Relaxed surfaces of Mg3OH4 (Cmcm)

Miller indices refer to the conventional cell with roughly a = 3.8 Å, b = 9.8 Å, c = 9.9 Å. A slab's termination, or an adsorbate's site, needn't be the most stable one. Unless it was free, the lattice is the bulk crystal's, which may come from another functional.

A (010) slab (24 H, 18 Mg and 6 O atoms), relaxed in r2SCAN+rVV10:
48
Lattice="3.6656 0 0 0 9.9772 0 0 0 27.6813" pbc="T T F"
H 0 5.908 7.107
H 0 9.057 7.107
Mg 0 0.607 8.123
Mg 0 4.381 8.123
Mg 0 7.483 8.189
H 1.833 0.573 8.512
H 1.833 4.416 8.512
O 0 2.494 8.7
O 1.833 7.483 9.114
Mg 1.833 2.494 9.568
H 0 5.488 9.75
H 0 9.478 9.75
Mg 1.833 5.784 10.109
Mg 1.833 9.182 10.109
H 1.833 1.112 10.904
H 1.833 3.876 10.904
H 1.833 6.092 11.963
H 1.833 8.874 11.963
Mg 1.833 0.739 12.765
Mg 1.833 4.249 12.765
H 0 0.533 13.234
H 0 4.455 13.234
Mg 1.833 7.483 13.257
O 1.833 2.494 13.658
O 0 7.483 14.023
Mg 0 2.494 14.424
H 1.833 5.522 14.448
H 1.833 9.444 14.448
Mg 0 5.728 14.917
Mg 0 9.238 14.917
H 0 1.103 15.718
H 0 3.885 15.718
H 0 6.101 16.777
H 0 8.865 16.777
Mg 0 0.796 17.573
Mg 0 4.193 17.573
H 1.833 0.499 17.931
H 1.833 4.489 17.931
Mg 0 7.483 18.113
O 0 2.494 18.567
O 1.833 7.483 18.981
H 0 5.561 19.169
H 0 9.404 19.169
Mg 1.833 2.494 19.493
Mg 1.833 5.596 19.558
Mg 1.833 9.37 19.558
H 1.833 0.92 20.574
H 1.833 4.069 20.574

A (001) slab (16 H, 12 Mg and 4 O atoms), relaxed in r2SCAN+rVV10:
32
Lattice="3.6656 0 0 1.8328 4.8033 0 0 0 33.2145" pbc="T T F"
H 1.833 1.509 6.978
Mg 3.666 1.135 7.502
H 1.833 4.166 7.658
O 3.666 2.203 9.123
Mg 1.833 3.017 9.08
H 1.833 4.281 10.519
Mg 3.666 1.348 10.9
H 1.833 1.792 11.097
H 3.666 3.016 12.149
Mg 1.833 3.463 12.347
H 3.666 0.525 12.713
Mg 3.666 1.803 14.115
O 1.833 2.584 14.112
H 3.666 0.526 15.517
Mg 1.833 3.465 15.873
H 3.666 3.012 16.076
H 1.833 1.791 17.139
Mg 3.666 1.339 17.342
H 1.833 4.277 17.698
O 3.666 2.219 19.103
Mg 1.833 3 19.099
H 1.833 4.279 20.501
Mg 3.666 1.34 20.867
H 1.833 1.787 21.065
H 3.666 3.011 22.117
Mg 1.833 3.455 22.315
H 3.666 0.522 22.696
Mg 3.666 1.786 24.134
O 1.833 2.6 24.092
H 3.666 0.637 25.557
Mg 1.833 3.668 25.712
H 3.666 3.295 26.236

A (021) slab (24 H, 18 Mg and 6 O atoms), relaxed in r2SCAN+rVV10:
48
Lattice="3.6656 0 0 1.8328 11.0732 0 0 0 27.3054" pbc="T T F"
H 1.833 7.814 7.224
H 3.666 0.556 7.59
Mg 1.833 9.587 7.889
H 1.833 2.746 8.237
Mg 1.833 0.859 8.351
O 3.666 9.949 8.495
Mg 1.833 6.701 8.743
H 3.666 6.947 9.071
H 1.833 8.428 9.758
Mg 1.833 3.318 10.03
O 1.833 5.307 10.118
Mg 3.666 8.78 10.085
H 1.833 1.295 10.225
H 3.666 3.379 10.64
Mg 3.666 5.59 10.894
H 3.666 7.423 11.53
H 3.666 9.887 11.562
Mg 1.833 0.663 11.992
H 1.833 2.921 12.214
O 3.666 0.976 12.7
Mg 3.666 2.946 12.726
H 3.666 4.931 12.694
Mg 3.666 8.57 13.064
H 1.833 8.955 13.32
H 3.666 10.452 13.985
Mg 1.833 10.837 14.241
H 3.666 3.403 14.612
Mg 3.666 5.388 14.579
O 3.666 7.358 14.605
H 1.833 5.413 15.091
Mg 1.833 7.671 15.313
H 1.833 9.52 15.743
H 3.666 0.911 15.776
Mg 3.666 2.744 16.412
H 3.666 4.955 16.666
H 1.833 7.039 17.081
O 1.833 3.027 17.187
Mg 1.833 10.627 17.221
Mg 1.833 5.016 17.276
H 3.666 10.979 17.548
H 3.666 1.388 18.235
Mg 1.833 1.633 18.563
O 1.833 9.458 18.811
Mg 1.833 7.475 18.954
H 1.833 5.589 19.069
Mg 3.666 9.82 19.416
H 3.666 7.778 19.715
H 1.833 0.52 20.081

A (041) slab (40 H, 30 Mg and 10 O atoms), relaxed in r2SCAN+rVV10:
80
Lattice="3.6656 0 0 1.8328 20.5244 0 0 0 27.821" pbc="T T F"
H 1.833 16.78 7.25
Mg 1.833 18.41 8.232
H 1.833 20.451 8.325
Mg 1.833 15.424 8.552
H 1.833 10.077 8.8
H 3.666 15.573 8.898
O 3.666 18.632 8.9
Mg 1.833 0.088 9.145
H 1.833 1.947 9.409
H 1.833 7.047 9.465
Mg 1.833 11.77 9.463
O 1.833 13.746 9.569
H 3.666 11.857 9.855
H 1.833 16.9 9.863
Mg 1.833 8.786 10.219
Mg 3.666 17.197 10.25
Mg 3.666 13.9 10.433
Mg 1.833 5.765 10.772
H 1.833 0.127 11.059
O 3.666 9.017 11.11
H 3.666 5.905 11.173
Mg 1.833 2.169 11.281
H 1.833 11.1 11.309
H 3.666 15.569 11.383
Mg 3.666 10.873 11.744
O 1.833 4.085 11.788
H 3.666 2.073 11.88
H 3.666 17.963 11.913
H 1.833 7.218 12.128
H 3.666 12.907 12.076
Mg 3.666 7.57 12.451
Mg 3.666 4.253 12.584
Mg 3.666 19.702 12.67
Mg 3.666 16.37 13.128
H 1.833 1.313 13.325
H 1.833 16.7 13.421
O 1.833 19.841 13.424
H 3.666 5.876 13.641
H 3.666 10.994 13.633
Mg 3.666 1.248 13.826
Mg 3.666 12.949 13.995
H 3.666 3.203 14.188
H 3.666 8.32 14.18
O 3.666 14.88 14.397
H 3.666 18.021 14.4
H 1.833 12.884 14.496
Mg 1.833 18.351 14.693
Mg 3.666 9.944 15.237
Mg 1.833 15.019 15.151
Mg 3.666 6.626 15.37
H 3.666 1.289 15.745
H 1.833 6.979 15.693
H 3.666 12.124 15.941
H 1.833 16.758 15.908
O 1.833 10.112 16.033
Mg 3.666 3.324 16.077
H 1.833 19.152 16.438
H 1.833 3.096 16.512
Mg 1.833 12.027 16.54
H 3.666 8.292 16.648
O 3.666 5.179 16.711
H 1.833 14.07 16.762
Mg 1.833 8.431 17.049
Mg 3.666 0.297 17.388
Mg 1.833 5.411 17.602
Mg 1.833 17.524 17.571
H 3.666 2.34 17.966
H 3.666 17.821 17.958
O 1.833 0.451 18.252
Mg 1.833 2.427 18.358
H 1.833 7.149 18.355
H 1.833 12.25 18.412
Mg 1.833 14.109 18.676
O 1.833 16.089 18.921
H 1.833 19.148 18.923
H 1.833 4.119 19.021
Mg 3.666 19.297 19.269
H 3.666 14.27 19.496
Mg 3.666 16.311 19.589
H 3.666 17.941 20.571
